Relaxed crystal structures

CrOF (Pmn21), relaxed in r2SCAN+rVV10:
{"group": "Pmn2_1", "cell": {"a": 2.992, "b": 4.581, "c": 4.535}, "sites": [["Cr", "2a", 0, 0.2803, 0], ["O", "2a", 0, 0.5594, 0.3032], ["F", "2a", 0, 0.9427, 0.7058]]}

CrOF (P42/mmc), relaxed in r2SCAN+rVV10:
{"group": "P4_2/mmc", "cell": {"a": 5.983, "c": 3.915}, "sites": [["Cr", "4j", 0.2541, 0, 0], ["O", "4l", 0.2138, 0, 0.5], ["F", "4k", 0.2082, 0.5, 0.5]]}

CrOF (Cmcm), relaxed in r2SCAN+rVV10:
{"group": "Cmcm", "cell": {"a": 2.969, "b": 12.389, "c": 3.879}, "sites": [["Cr", "4c", 0, 0.6811, 0.25], ["O", "4c", 0, 0.2877, 0.25], ["F", "4c", 0, 0.0812, 0.25]]}

CrOF (I41md), relaxed in r2SCAN+rVV10:
{"group": "I4_1md", "cell": {"a": 5.93, "c": 8.304}, "sites": [["Cr", "8b", 0, 0.2326, 0.625], ["O", "8b", 0, 0.2817, 0.8515], ["F", "8b", 0, 0.2195, 0.3785]]}

CrOCl (I4/m), relaxed in r2SCAN+rVV10:
{"group": "I4/m", "cell": {"a": 10.697, "c": 3.143}, "sites": [["Cr", "8h", 0.3695, 0.1483, 0], ["O", "8h", 0.5456, 0.1485, 0], ["Cl", "8h", 0.1356, 0.1788, 0]]}

CrOF (I4/m), relaxed in r2SCAN+rVV10:
{"group": "I4/m", "cell": {"a": 10.067, "c": 2.981}, "sites": [["Cr", "8h", 0.3569, 0.1569, 0], ["O", "8h", 0.5429, 0.1649, 0], ["F", "8h", 0.1556, 0.2042, 0]]}
